Relaxed point defects in HfSeO (P213)

Each is one defect in a periodic cell, named by the atoms that it adds and removes. Nearby atoms may have rearranged, and its site needn't be the most stable one. Unless it was free, the lattice is the bulk crystal's, which may come from another functional.

One Se vacancy (Hf16O16Se15, charge +2), relaxed in r2SCAN:
47
Lattice="5.8057 -5.8057 -5.8057 5.8057 5.8057 -5.8057 5.8057 -5.8057 5.8057" pbc="T T T"
O 9.634 -1.991 -7.938
Se 6.793 -1.98 -6.742
Se 12.524 -2.013 -6.731
O 7.824 0.888 -6.683
O 7.871 -4.862 -6.481
Hf 9.253 -3.276 -6.396
Hf 15.005 -3.425 -6.198
Hf 9.14 2.453 -6.212
Hf 6.195 -5.417 -5.426
Hf 12.04 -5.361 -5.361
Hf 6.26 0.427 -5.371
O 10.644 -3.795 -4.929
O 5.133 -3.746 -4.862
Se 9.609 -0.956 -4.907
Se 9.626 -6.745 -4.816
Se 13.583 -3.82 -3.852
O 12.499 -6.678 -3.795
O 6.677 -0.969 -3.795
O 12.455 -0.861 -3.775
Se 7.774 1.971 -3.834
O 6.744 -6.477 -3.747
Hf 11.139 -2.455 -3.378
Hf 5.411 3.39 -3.417
Hf 5.215 -2.363 -3.27
Hf 14.068 -6.215 -2.487
Hf 8.226 -0.475 -2.46
Hf 8.336 -6.397 -2.37
O 9.484 -2.125 -2.122
O 9.618 -7.94 -1.975
Se 10.673 -4.915 -1.993
Se 4.875 -4.823 -1.98
O 3.669 -1.976 -1.987
Se 4.887 0.911 -2.016
Se 10.694 0.873 -1.964
O 7.826 -4.932 -0.975
Se 6.696 -1.994 -0.948
Se 12.489 -1.959 -0.92
O 7.844 0.846 -0.866
Hf 9.165 -3.386 -0.473
Hf 6.254 -5.355 0.418
O 10.756 -3.772 0.846
Se 9.587 -6.732 0.917
O 4.936 -3.794 0.892
Se 9.641 -0.927 0.88
Se 7.791 -3.836 1.954
Hf 5.398 -2.482 2.461
Hf 8.192 -6.202 3.382

One Se vacancy (Hf16O16Se15, charge +1, atomic moments summing to 0.5 μB), loosely relaxed in r2SCAN:
47
Lattice="5.8057 -5.8057 -5.8057 5.8057 5.8057 -5.8057 5.8057 -5.8057 5.8057" pbc="T T T"
O 9.607 -2.021 -7.893
Se 6.764 -1.984 -6.741
Se 12.53 -1.997 -6.73
O 7.828 0.872 -6.691
O 7.881 -4.895 -6.588
Hf 9.209 -3.314 -6.331
Hf 14.988 -3.397 -6.221
Hf 9.138 2.451 -6.241
Hf 12.042 -5.364 -5.365
Hf 6.259 0.431 -5.37
Hf 6.29 -5.324 -5.332
O 10.669 -3.796 -4.92
O 5.033 -3.734 -4.89
Se 9.612 -0.959 -4.892
Se 9.623 -6.743 -4.843
Se 13.579 -3.83 -3.852
O 12.484 -6.686 -3.792
O 6.683 -0.94 -3.795
O 12.458 -0.864 -3.78
Se 7.777 1.967 -3.845
O 6.713 -6.58 -3.735
Hf 11.147 -2.457 -3.361
Hf 5.388 3.368 -3.39
Hf 5.276 -2.405 -3.303
Hf 14.067 -6.246 -2.487
Hf 8.241 -0.466 -2.46
Hf 8.302 -6.333 -2.415
O 9.512 -2.097 -2.094
O 9.591 -7.896 -2.003
Se 4.876 -4.85 -1.984
Se 10.668 -4.9 -1.991
O 3.712 -2.001 -2.015
Se 4.887 0.917 -1.999
Se 10.701 0.899 -1.947
O 7.826 -4.924 -0.95
Se 6.713 -1.994 -0.955
Se 12.51 -1.943 -0.914
O 7.84 0.849 -0.868
Hf 9.16 -3.369 -0.463
Hf 6.255 -5.353 0.423
Se 9.604 -6.732 0.921
O 4.929 -3.789 0.874
O 10.752 -3.779 0.851
Se 9.659 -0.922 0.903
Se 7.782 -3.835 1.952
Hf 5.369 -2.481 2.458
Hf 8.217 -6.223 3.363

One Hf vacancy (Hf15O16Se16, charge -4), relaxed in r2SCAN:
47
Lattice="5.8057 -5.8057 -5.8057 5.8057 5.8057 -5.8057 5.8057 -5.8057 5.8057" pbc="T T T"
O 12.538 -1.074 -9.405
Hf 11.184 -2.444 -9.133
O 9.556 -2.076 -7.786
Se 10.681 0.888 -7.801
Se 6.781 3.815 -6.765
O 7.864 0.795 -6.695
Se 12.533 -1.971 -6.641
Hf 9.131 2.443 -6.338
Hf 9.135 -3.432 -6.213
Hf 12.074 -5.376 -5.366
Hf 6.257 0.457 -5.384
O 10.762 -3.815 -4.906
O 4.948 2.047 -4.948
Se 15.418 -6.771 -4.82
Se 9.658 -0.951 -4.85
Se 7.801 1.944 -3.885
O 12.405 -6.687 -3.757
Se 13.559 -3.867 -3.823
Se 7.782 -3.829 -3.848
O 6.703 -0.854 -3.815
O 12.466 -0.859 -3.762
Hf 5.395 -2.478 -3.419
Hf 11.185 -2.474 -3.303
Hf 14.058 -6.341 -2.492
Hf 8.182 -6.218 -2.488
Hf 8.306 -0.421 -2.476
Hf 2.466 -0.431 -2.448
O 3.813 -2.053 -2.073
O 9.534 -7.793 -2.049
O 9.633 -1.974 -1.974
Se 4.978 0.919 -1.971
Se 10.663 -4.859 -1.949
O 2.215 0.935 -1.084
Se 12.5 -7.798 -0.937
O 7.8 -4.906 -0.861
Se 6.755 -1.943 -0.947
O 7.86 0.859 -0.861
Hf 9.175 -9.14 -0.422
Hf 9.143 -3.311 -0.419
Hf 6.236 -5.358 0.449
O 4.923 -3.753 0.799
O 10.545 -9.397 0.938
Se 9.633 -6.64 0.931
Se 3.799 -0.941 0.894
Se 7.742 -3.809 1.93
Hf 5.268 -2.484 2.453
Se 4.85 -4.825 3.819

One Hf vacancy (Hf15O16Se16, charge -3, atomic moments summing to 0.7 μB), loosely relaxed in r2SCAN:
47
Lattice="5.8057 -5.8057 -5.8057 5.8057 5.8057 -5.8057 5.8057 -5.8057 5.8057" pbc="T T T"
O 12.563 -1.024 -9.394
Hf 11.216 -2.42 -9.161
O 9.587 -2.047 -7.833
Se 10.674 0.913 -7.803
O 13.66 -4.947 -6.652
O 7.85 0.803 -6.705
Se 12.538 -1.99 -6.633
Hf 9.198 -3.388 -6.283
Hf 9.111 2.446 -6.325
Hf 12.063 -5.374 -5.36
Hf 6.262 0.445 -5.38
O 10.745 -3.807 -4.899
Se 9.64 -0.964 -4.855
O 4.965 2.039 -4.946
Se 7.711 -3.894 -3.912
Se 7.802 1.948 -3.883
O 12.41 -6.697 -3.768
Se 13.565 -3.864 -3.824
O 6.706 -0.869 -3.805
Hf 5.325 -2.417 -3.379
Hf 11.212 -2.458 -3.309
Hf 14.058 -6.326 -2.513
Hf 8.298 -0.398 -2.462
Hf 8.22 -6.287 -2.427
Hf 2.437 -0.398 -2.423
O 9.548 -2.063 -2.057
O 9.562 -7.836 -2.021
Se 10.651 -4.862 -1.969
O 3.769 -2.021 -2.044
Se 4.988 0.925 -1.987
Se 6.752 -1.964 -0.958
Se 12.556 -1.975 -0.955
O 2.227 0.965 -1.033
Se 12.524 -7.797 -0.945
O 7.808 -4.902 -0.878
Hf 9.201 -9.17 -0.394
Hf 9.159 -3.322 -0.394
Hf 6.237 -5.35 0.438
O 4.917 -3.766 0.805
Se 9.614 -6.633 0.936
Se 3.797 -0.948 0.919
O 10.593 -9.387 0.965
Se 9.629 -0.963 0.955
Se 7.747 -3.808 1.935
O 6.661 -6.65 2.036
Hf 5.285 -2.505 2.455
Se 4.856 -4.856 3.835

One interstitial O atom (Hf16O17Se16, charge -2), loosely relaxed in r2SCAN:
49
Lattice="5.8057 -5.8057 -5.8057 5.8057 5.8057 -5.8057 5.8057 -5.8057 5.8057" pbc="T T T"
Hf 8.402 -0.432 -8.264
O 9.746 -2.05 -7.971
O 7.819 1.079 -6.806
Se 12.535 -1.923 -6.718
Se 6.752 3.936 -6.685
O 13.637 -4.934 -6.642
O 7.903 -4.799 -6.65
O 7.972 -1.294 -6.548
Hf 9.18 -3.12 -6.268
Hf 6.464 0.106 -5.557
Hf 6.226 -5.21 -5.392
Hf 12.063 -5.323 -5.323
O 5.007 1.979 -4.987
Se 9.641 -6.671 -4.905
O 10.741 -3.711 -4.927
Se 9.794 -0.88 -4.709
O 4.762 -3.931 -4.644
Se 7.789 1.866 -3.897
O 6.673 -6.617 -3.814
Se 7.776 -3.758 -3.837
Se 13.575 -3.805 -3.84
O 6.725 -0.945 -3.767
O 12.494 -6.681 -3.648
Hf 5.462 3.293 -3.473
Hf 11.083 -8.222 -3.343
Hf 5.348 -2.478 -3.294
Hf 11.228 -2.451 -3.269
Hf 8.195 -6.178 -2.481
Hf 8.262 -0.471 -2.388
Hf 2.506 -0.36 -2.38
O 9.331 -7.823 -2.211
Se 10.685 -4.928 -1.971
O 9.59 -2.097 -1.995
O 3.768 -2.024 -2.003
Se 10.598 0.875 -1.957
Se 4.918 -4.886 -1.862
Se 4.91 0.968 -1.93
Se 6.729 -1.96 -0.872
Se 11.626 -8.19 -0.772
O 7.856 -4.912 -0.816
Hf 9.174 -9.049 -0.414
Hf 9.223 -3.388 -0.387
Hf 3.355 -3.314 -0.413
Hf 6.304 -5.332 0.532
O 4.963 -3.747 0.896
Se 9.665 -0.965 0.89
Se 9.63 -6.689 1.028
Se 7.797 -3.772 2.031
O 6.754 -6.648 2.108

One interstitial O atom (Hf16O17Se16, charge -1, atomic moments summing to 0.8 μB), loosely relaxed in r2SCAN:
49
Lattice="5.8057 -5.8057 -5.8057 5.8057 5.8057 -5.8057 5.8057 -5.8057 5.8057" pbc="T T T"
Hf 8.363 -0.432 -8.23
O 9.693 -2.037 -7.916
O 7.82 1.04 -6.769
Se 12.536 -1.93 -6.72
Se 6.747 3.922 -6.696
O 13.646 -4.931 -6.641
O 7.909 -4.849 -6.645
O 7.871 -1.347 -6.465
Hf 9.18 -3.175 -6.234
Hf 6.376 0.267 -5.455
Hf 6.243 -5.25 -5.383
Hf 12.064 -5.329 -5.315
O 5.025 1.967 -4.97
Se 9.639 -6.683 -4.898
O 10.74 -3.717 -4.92
O 4.784 -3.884 -4.735
Se 9.778 -0.863 -4.738
Se 7.799 1.912 -3.875
O 6.679 -6.627 -3.8
Se 7.771 -3.762 -3.837
Se 13.577 -3.81 -3.833
O 6.7 -0.916 -3.773
O 12.502 -6.675 -3.656
Hf 5.437 3.313 -3.422
Hf 5.343 -2.468 -3.308
Hf 11.221 -2.44 -3.282
Hf 8.221 -6.201 -2.473
Hf 8.261 -0.461 -2.407
Hf 2.499 -0.374 -2.399
O 9.398 -7.836 -2.153
Se 10.688 -4.924 -1.968
O 9.586 -2.074 -2.001
O 3.772 -2.017 -2.013
Se 10.622 0.906 -1.959
Se 4.903 -4.88 -1.904
Se 4.907 0.967 -1.926
Se 6.733 -1.952 -0.883
Se 11.822 -8.194 -0.849
O 7.857 -4.911 -0.84
Hf 9.15 -9.094 -0.415
Hf 9.218 -3.382 -0.404
Hf 3.356 -3.315 -0.432
Hf 6.306 -5.333 0.508
O 4.962 -3.752 0.868
Se 9.66 -0.966 0.915
Se 9.627 -6.708 0.991
Se 7.806 -3.781 2.01
O 6.742 -6.65 2.089
Hf 5.293 -2.425 2.424

One interstitial Se atom (Hf16O16Se17, charge -2), loosely relaxed in r2SCAN:
49
Lattice="5.8057 -5.8057 -5.8057 5.8057 5.8057 -5.8057 5.8057 -5.8057 5.8057" pbc="T T T"
O 12.451 -1.02 -9.561
O 9.542 -1.979 -7.808
O 13.638 -4.91 -6.685
Se 12.568 -2.032 -6.702
O 7.871 0.789 -6.719
Se 6.751 3.805 -6.732
O 7.786 -4.905 -6.636
Hf 9.167 2.392 -6.309
Hf 9.099 -3.272 -6.138
Hf 12.048 -5.292 -5.418
Hf 6.209 0.368 -5.368
Hf 6.249 -5.432 -5.323
O 5.016 -3.806 -4.962
O 10.723 -3.739 -4.878
Se 10.021 -0.806 -4.943
Se 7.513 -1.72 -4.649
O 12.471 -6.63 -3.932
Se 13.628 -3.824 -3.86
Se 7.813 1.95 -3.93
Se 7.85 -4.203 -3.703
Hf 5.449 -2.444 -3.299
Hf 11.248 -2.418 -3.327
O 6.174 -0.363 -3.253
Hf 5.298 3.294 -3.318
Hf 8.247 -0.404 -2.554
Hf 14.03 -6.254 -2.542
Hf 8.267 -6.416 -2.446
Hf 2.502 -0.411 -2.395
O 9.577 -7.96 -2.12
O 9.609 -2.066 -2.109
Se 4.912 -4.89 -2.012
Se 10.727 -4.913 -1.982
O 3.766 -2.013 -2.011
Se 10.688 0.87 -2.001
Se 4.756 1.044 -1.856
Se 12.387 -7.842 -1.331
Se 6.813 -2.003 -0.954
O 7.952 -5.012 -0.882
Hf 9.231 -9.207 -0.46
Hf 9.208 -3.366 -0.507
Hf 6.418 -5.341 0.431
O 5.002 -3.79 0.758
Se 9.668 -6.816 0.893
O 10.712 -3.78 0.89
Se 9.641 -0.961 0.894
Se 3.805 -0.949 0.858
Se 7.84 -3.796 1.938
O 6.824 -6.664 2.073
Hf 5.336 -2.462 2.284

One interstitial Se atom (Hf16O16Se17, charge -1, atomic moments summing to 0.8 μB), loosely relaxed in r2SCAN:
49
Lattice="5.8057 -5.8057 -5.8057 5.8057 5.8057 -5.8057 5.8057 -5.8057 5.8057" pbc="T T T"
O 12.461 -0.995 -9.574
O 9.563 -2.013 -7.829
Se 10.707 0.892 -7.808
O 7.813 -4.919 -6.663
O 13.644 -4.901 -6.67
Se 12.574 -2.028 -6.721
O 7.867 0.801 -6.726
Se 6.747 3.802 -6.74
Hf 9.17 2.392 -6.282
Hf 9.103 -3.291 -6.185
Hf 12.048 -5.312 -5.396
Hf 6.195 0.46 -5.442
Hf 6.261 -5.435 -5.341
O 5.002 -3.822 -4.957
Se 9.97 -0.84 -4.959
O 10.725 -3.754 -4.909
Se 7.398 -1.606 -4.513
O 12.484 -6.646 -3.903
Se 13.623 -3.828 -3.856
Se 7.816 1.952 -3.918
Se 7.854 -4.163 -3.743
Hf 5.356 -2.535 -3.279
Hf 11.238 -2.432 -3.348
Hf 5.322 3.307 -3.334
O 6.161 -0.329 -3.238
Hf 8.285 -6.403 -2.47
Hf 14.049 -6.262 -2.541
Hf 8.328 -0.377 -2.457
Hf 2.488 -0.427 -2.423
O 9.608 -7.938 -2.103
O 9.618 -2.056 -2.099
Se 10.719 -4.904 -2.003
O 3.759 -2.029 -2.002
Se 10.712 0.885 -1.992
Se 4.789 1.007 -1.885
Se 12.442 -7.849 -1.273
Se 6.8 -1.998 -0.963
O 7.936 -5.005 -0.905
Hf 9.227 -9.184 -0.457
Hf 9.186 -3.365 -0.511
Hf 6.402 -5.364 0.415
O 5.003 -3.807 0.775
Se 9.676 -6.81 0.9
O 10.706 -3.772 0.876
Se 3.825 -0.964 0.867
Se 9.645 -0.957 0.894
Se 7.839 -3.815 1.929
O 6.795 -6.675 2.055
Hf 5.366 -2.482 2.307

One interstitial Se atom (Hf16O16Se17, charge -3, atomic moments summing to 0.7 μB), loosely relaxed in r2SCAN:
49
Lattice="5.8057 -5.8057 -5.8057 5.8057 5.8057 -5.8057 5.8057 -5.8057 5.8057" pbc="T T T"
O 12.458 -1.017 -9.555
O 9.552 -1.962 -7.83
O 7.767 -4.93 -6.652
O 13.64 -4.907 -6.684
Se 12.567 -2.033 -6.702
O 7.886 0.772 -6.712
Se 6.746 3.794 -6.731
Hf 9.157 2.391 -6.303
Hf 9.059 -3.251 -6.125
Hf 12.045 -5.286 -5.427
Hf 6.259 -5.416 -5.319
Hf 6.227 0.359 -5.346
O 5.013 -3.794 -4.964
Se 10.026 -0.812 -4.956
O 10.733 -3.754 -4.869
Se 7.512 -1.74 -4.647
O 12.469 -6.626 -3.938
Se 13.628 -3.824 -3.852
Se 7.806 1.957 -3.917
Se 7.866 -4.213 -3.694
Hf 5.439 -2.429 -3.306
Hf 11.239 -2.425 -3.331
Hf 5.3 3.294 -3.317
O 6.165 -0.367 -3.247
Hf 14.038 -6.247 -2.552
Hf 8.243 -0.402 -2.577
Hf 8.28 -6.416 -2.438
Hf 2.504 -0.412 -2.4
O 9.589 -7.968 -2.122
O 9.607 -2.071 -2.116
Se 4.919 -4.88 -2.013
Se 10.74 -4.917 -1.961
O 3.766 -2.017 -2.009
Se 10.681 0.867 -2.003
Se 4.74 1.058 -1.844
Se 12.402 -7.851 -1.34
Se 6.814 -2.003 -0.963
O 7.951 -5.014 -0.882
Hf 9.223 -9.201 -0.459
Hf 9.205 -3.357 -0.502
Hf 6.42 -5.34 0.435
O 4.998 -3.791 0.754
Se 9.663 -6.809 0.893
O 10.7 -3.78 0.898
Se 3.806 -0.956 0.856
Se 9.654 -0.953 0.885
Se 7.833 -3.795 1.939
O 6.818 -6.664 2.074
Hf 5.345 -2.461 2.282

One interstitial Hf atom (Hf17O16Se16, charge +4), loosely relaxed in r2SCAN:
49
Lattice="5.8057 -5.8057 -5.8057 5.8057 5.8057 -5.8057 5.8057 -5.8057 5.8057" pbc="T T T"
Hf 11.189 -2.094 -9.053
O 9.568 -2.008 -7.825
O 8.181 0.84 -6.947
Se 12.585 -1.978 -6.765
Se 6.77 3.766 -6.687
Hf 14.973 -3.451 -6.333
Hf 9.17 -3.393 -6.237
Hf 7.594 -0.327 -5.534
Hf 6.342 -5.334 -5.405
Hf 12.069 -5.398 -5.343
Se 15.454 -6.557 -4.999
O 10.768 -3.819 -4.901
Se 9.825 -1.005 -4.844
Hf 5.187 0.655 -4.324
Se 7.665 1.845 -4.005
Se 13.628 -3.866 -3.886
Se 7.859 -3.786 -3.865
O 12.457 -6.732 -3.83
O 6.814 -6.591 -3.815
O 6.57 -0.89 -3.78
O 12.419 -0.948 -3.765
Hf 5.348 -2.627 -3.379
Hf 11.264 -2.606 -3.243
Hf 14.118 -6.29 -2.754
Hf 8.381 -6.233 -2.445
Hf 8.309 -0.48 -2.36
O 9.585 -7.904 -2.081
Se 5.04 -4.933 -2.053
O 9.618 -2.067 -2.057
O 3.808 -2.041 -2.092
Se 10.693 0.87 -2.051
Se 4.882 0.888 -1.885
Se 10.847 -4.935 -1.575
Se 12.555 -7.966 -1.101
Se 6.705 -1.986 -0.959
O 7.901 -4.907 -0.902
O 2.082 0.849 -0.91
O 7.794 0.861 -0.936
Hf 3.477 -3.298 -0.549
Hf 9.089 -3.241 -0.465
Hf 6.357 -5.36 0.388
O 10.816 -9.566 0.772
O 4.952 -3.835 0.794
Se 9.385 -6.935 0.927
Se 3.844 -0.936 0.909
O 10.531 -3.336 1.066
Se 7.771 -3.853 1.968
Hf 5.314 -2.531 2.357
Hf 8.154 -6.338 3.353

One interstitial Hf atom (Hf17O16Se16, charge +3, atomic moments summing to 0.8 μB), loosely relaxed in r2SCAN:
49
Lattice="5.8057 -5.8057 -5.8057 5.8057 5.8057 -5.8057 5.8057 -5.8057 5.8057" pbc="T T T"
Hf 11.199 -2.132 -9.07
O 9.579 -2.01 -7.841
O 8.16 0.865 -6.965
Se 12.585 -1.981 -6.765
Se 6.77 3.769 -6.697
Hf 14.976 -3.451 -6.324
Hf 9.187 -3.391 -6.259
Hf 7.545 -0.293 -5.539
Hf 12.06 -5.391 -5.351
Hf 6.337 -5.333 -5.405
Se 15.459 -6.559 -4.986
O 10.765 -3.813 -4.912
Se 9.795 -1.021 -4.855
Hf 5.216 0.643 -4.396
Se 7.702 1.871 -3.956
Se 13.616 -3.861 -3.892
Se 7.862 -3.802 -3.867
O 12.46 -6.724 -3.827
O 6.803 -6.598 -3.815
O 12.43 -0.937 -3.759
O 6.622 -0.93 -3.715
Hf 5.373 -2.617 -3.358
Hf 11.237 -2.584 -3.253
Hf 14.127 -6.284 -2.747
Hf 8.374 -6.23 -2.446
Hf 8.286 -0.48 -2.365
O 9.599 -7.892 -2.068
O 3.812 -2.045 -2.079
Se 5.034 -4.931 -2.04
O 9.605 -2.045 -2.046
Se 10.696 0.871 -2.04
Se 4.892 0.891 -1.916
Se 10.785 -4.913 -1.662
Se 12.562 -7.964 -1.105
O 7.885 -4.92 -0.888
Se 6.705 -1.995 -0.929
O 2.085 0.842 -0.902
O 7.801 0.853 -0.918
Hf 3.473 -3.305 -0.536
Hf 9.075 -3.245 -0.473
Hf 6.341 -5.374 0.405
O 10.822 -9.565 0.786
O 4.951 -3.839 0.811
Se 9.405 -6.961 0.936
Se 3.845 -0.94 0.911
O 10.536 -3.336 1.023
Se 7.773 -3.856 1.967
Hf 5.321 -2.528 2.369
Hf 8.177 -6.33 3.354

O in place of one Hf atom (Hf15O17Se16, charge +2), loosely relaxed in r2SCAN:
48
Lattice="5.8057 -5.8057 -5.8057 5.8057 5.8057 -5.8057 5.8057 -5.8057 5.8057" pbc="T T T"
O 12.641 -1.045 -9.325
Hf 8.233 -0.48 -8.206
O 9.651 -2.009 -8.097
Se 10.694 0.839 -7.771
Se 6.826 -2.011 -6.668
O 7.97 0.956 -6.68
O 8.111 -4.741 -6.566
Se 12.645 -2.165 -6.57
Hf 9.371 -3.296 -6.427
Hf 12.177 -5.432 -5.356
Hf 6.435 0.494 -5.413
O 5.267 -4.408 -5.114
Se 9.691 -0.978 -5.005
O 5.087 1.914 -4.952
O 10.709 -3.903 -4.935
Se 9.701 -6.776 -4.762
O 12.68 -6.833 -3.835
Se 13.68 -3.96 -3.803
O 6.769 -0.777 -3.812
Se 7.97 1.934 -3.8
Se 6.196 -3.987 -3.716
O 12.421 -0.974 -3.746
Hf 11.178 -2.578 -3.449
Hf 5.576 3.284 -3.383
Hf 5.099 -1.636 -2.993
Hf 8.395 -0.506 -2.505
Hf 8.359 -6.542 -2.351
O 9.475 -2.294 -2.311
Se 10.804 -5.051 -2.026
O 9.734 -8.018 -1.88
Se 5.119 0.884 -1.95
O 3.38 -1.873 -1.805
O 7.834 -4.99 -1.072
Se 6.789 -2.02 -0.954
Se 12.209 -1.933 -0.766
O 8.052 0.688 -0.818
Hf 9.299 -3.536 -0.594
Hf 9.464 -9.436 -0.367
Hf 3.452 -3.297 -0.289
Hf 6.368 -5.496 0.425
Se 10.231 -1.203 0.364
O 5.098 -3.808 0.797
O 10.071 -8 1.026
Se 9.352 -6.261 1.11
Se 7.95 -3.892 1.865
Hf 5.444 -2.553 2.49
Hf 7.881 -6.042 3.612
Se 5.068 -4.963 3.657

O in place of one Hf atom (Hf15O17Se16, charge +4), loosely relaxed in r2SCAN:
48
Lattice="5.8057 -5.8057 -5.8057 5.8057 5.8057 -5.8057 5.8057 -5.8057 5.8057" pbc="T T T"
O 12.558 -1.116 -10.346
Hf 8.289 -0.293 -8.26
O 9.684 -1.848 -8.121
O 12.552 -1.536 -7.977
Se 6.841 -1.911 -6.79
O 7.801 1.08 -6.791
Hf 9.294 -3.191 -6.57
Se 12.636 -2.154 -6.224
Hf 15.117 -3.51 -6.109
Hf 12.056 -5.21 -5.455
Hf 6.276 0.505 -5.444
O 10.512 -3.755 -4.982
Se 9.583 -0.834 -5.043
O 4.966 -3.56 -4.829
Se 7.836 -5.615 -4.146
O 12.637 -6.538 -3.877
O 6.617 -0.971 -3.911
Se 7.844 1.975 -3.93
Se 13.475 -3.639 -3.848
Hf 5.467 3.422 -3.591
Hf 10.937 -2.373 -3.473
Hf 11.352 -8.116 -3.339
Hf 5.151 -2.331 -3.334
Hf 8.041 -0.439 -2.555
Hf 2.565 -0.176 -2.553
O 9.227 -2.16 -2.318
Se 10.503 0.864 -2.221
Se 5.086 1.049 -2.171
Se 10.667 -4.849 -2.092
O 9.77 -8.065 -1.952
Se 4.947 -4.81 -2.038
O 3.49 -1.947 -2.006
Hf 8.543 -6.46 -1.704
O 2.349 1.061 -1.091
Se 6.554 -1.919 -0.954
Se 11.564 -0.791 -0.984
O 7.855 0.848 -0.873
O 7.728 -4.85 -0.786
Hf 9.089 -3.307 -0.567
Hf 3.465 -3.382 -0.464
Se 9.745 -0.88 0.546
Hf 6.215 -5.251 0.587
O 10.822 -3.654 0.611
Se 3.94 -0.902 0.769
Se 9.638 -6.539 0.851
O 4.986 -3.656 0.933
Se 7.861 -3.647 1.903
O 6.638 -6.565 2.201

O in place of one Hf atom (Hf15O17Se16, charge -2, atomic moments summing to 1.4 μB), loosely relaxed in r2SCAN:
48
Lattice="5.8057 -5.8057 -5.8057 5.8057 5.8057 -5.8057 5.8057 -5.8057 5.8057" pbc="T T T"
O 12.541 -1.147 -9.403
O 9.577 -2.06 -7.906
Se 10.631 0.888 -7.806
O 7.813 0.82 -6.729
Se 12.502 -2.06 -6.64
Hf 9.207 -3.408 -6.337
Hf 9.104 2.428 -6.264
Hf 14.974 -3.412 -6.21
Hf 12.066 -5.416 -5.401
Hf 6.229 0.378 -5.424
O 10.831 -3.833 -5.012
Se 9.663 -0.899 -4.937
O 8.406 -3.36 -4.494
O 6.684 -0.958 -3.864
Se 7.775 1.883 -3.898
O 12.445 -6.723 -3.822
Se 13.541 -3.887 -3.806
O 12.424 -0.887 -3.785
Se 7.171 -4.151 -3.585
Hf 11.096 -2.501 -3.41
Hf 5.171 -2.343 -3.358
Hf 5.381 3.28 -3.381
Hf 14.038 -6.337 -2.515
Hf 8.26 -0.466 -2.517
Hf 8.2 -6.426 -2.385
O 9.481 -2.116 -2.118
O 9.559 -7.925 -2.024
Se 10.596 -4.916 -2.043
O 3.625 -2.023 -2
Se 4.97 0.835 -2.049
Se 10.658 0.898 -1.995
Se 12.5 -7.817 -0.987
Se 6.697 -2.006 -0.986
Se 12.439 -1.998 -0.995
O 2.199 0.939 -1.031
O 7.779 -4.983 -0.874
O 7.854 0.798 -0.881
Hf 9.128 -3.398 -0.456
Hf 6.213 -5.385 0.451
O 4.916 -3.764 0.806
O 10.743 -3.829 0.801
Se 9.539 -6.634 0.885
Se 3.758 -0.953 0.938
Se 9.654 -1.016 0.863
O 10.533 -9.366 0.969
Se 7.74 -3.81 1.91
Hf 5.302 -2.51 2.448
Hf 8.18 -6.174 3.355

O in place of one Hf atom (Hf15O17Se16, charge -4), loosely relaxed in r2SCAN:
48
Lattice="5.8057 -5.8057 -5.8057 5.8057 5.8057 -5.8057 5.8057 -5.8057 5.8057" pbc="T T T"
O 12.563 -0.987 -9.406
Hf 11.224 -2.399 -9.209
O 9.585 -2.063 -7.901
Se 10.619 0.885 -7.822
Se 6.734 -2.062 -6.728
Se 12.508 -2.022 -6.671
O 7.84 0.785 -6.69
Hf 9.216 -3.46 -6.429
Hf 9.092 2.429 -6.34
Hf 14.98 -3.399 -6.215
Hf 12.099 -5.446 -5.374
Hf 6.24 0.475 -5.395
O 10.814 -3.885 -5.043
Se 9.592 -1.013 -4.899
Se 8.439 -4.086 -3.958
Se 7.797 1.972 -3.901
Se 13.522 -3.886 -3.821
O 12.368 -0.915 -3.818
O 6.619 -0.754 -3.819
O 12.401 -6.724 -3.725
O 7.05 -3.211 -3.384
Hf 5.294 -2.409 -3.414
Hf 11.053 -2.579 -3.35
Hf 14.042 -6.336 -2.493
Hf 8.233 -0.441 -2.492
Hf 8.247 -6.34 -2.427
O 3.71 -2.032 -2.053
Se 4.994 0.893 -2.07
O 9.569 -7.887 -2.032
O 9.498 -2.034 -2
Se 10.631 0.905 -2
Se 10.686 -4.926 -1.91
O 2.227 0.885 -1.127
O 7.757 -4.895 -0.956
Se 12.497 -2.023 -0.992
Se 6.683 -1.924 -0.888
O 7.843 0.837 -0.882
Hf 9.107 -3.328 -0.411
Hf 6.187 -5.41 0.392
O 4.889 -3.822 0.794
O 10.725 -3.753 0.84
O 10.535 -9.402 0.942
Se 9.546 -6.639 0.861
Se 3.825 -1.009 0.903
Se 9.585 -0.959 0.945
Se 7.707 -3.861 1.89
Hf 5.291 -2.56 2.45
Hf 8.169 -6.286 3.302

O in place of one Hf atom (Hf15O17Se16, charge -6), loosely relaxed in r2SCAN:
48
Lattice="5.8057 -5.8057 -5.8057 5.8057 5.8057 -5.8057 5.8057 -5.8057 5.8057" pbc="T T T"
O 12.455 -1.094 -9.635
O 9.562 -2.09 -7.859
Se 10.419 0.811 -7.659
Se 12.583 -1.831 -6.823
Se 6.741 -2.085 -6.695
O 7.708 0.788 -6.647
Hf 14.917 -3.354 -6.376
Hf 9.308 -3.448 -6.347
Hf 9.033 2.442 -6.265
Hf 12.146 -5.477 -5.413
Hf 6.165 0.35 -5.333
O 11.039 -3.825 -5.166
Se 9.58 -6.73 -4.871
Se 9.749 -0.894 -4.904
Se 15.331 -6.753 -4.791
Se 7.764 1.883 -3.87
Se 13.551 -3.913 -3.82
Se 8.721 -3.362 -3.822
O 6.645 -1.009 -3.828
O 12.489 -0.893 -3.792
O 12.384 -6.718 -3.73
O 6.526 -4.252 -3.408
Hf 5.306 -2.7 -3.421
Hf 5.362 3.357 -3.391
Hf 11.186 -2.583 -3.335
Hf 7.755 -5.64 -2.826
Hf 8.327 -0.578 -2.545
Hf 2.471 -0.456 -2.456
Hf 13.982 -6.359 -2.433
O 3.779 -2.088 -2.055
Se 5.013 0.849 -2.09
O 9.655 -7.912 -2.033
Se 10.67 0.896 -2.042
Se 10.605 -4.934 -1.909
O 9.732 -1.906 -1.794
Se 6.73 -1.998 -0.973
Se 12.57 -1.997 -0.985
O 2.292 0.915 -1.043
O 7.697 -4.762 -0.896
O 7.852 0.792 -0.944
Hf 9.132 -3.297 -0.391
Hf 6.233 -5.345 0.48
O 10.437 -9.418 0.804
O 10.743 -3.763 0.842
O 4.907 -3.713 0.796
Se 9.558 -6.663 0.904
Se 7.755 -3.829 1.957
Hf 5.266 -2.514 2.495
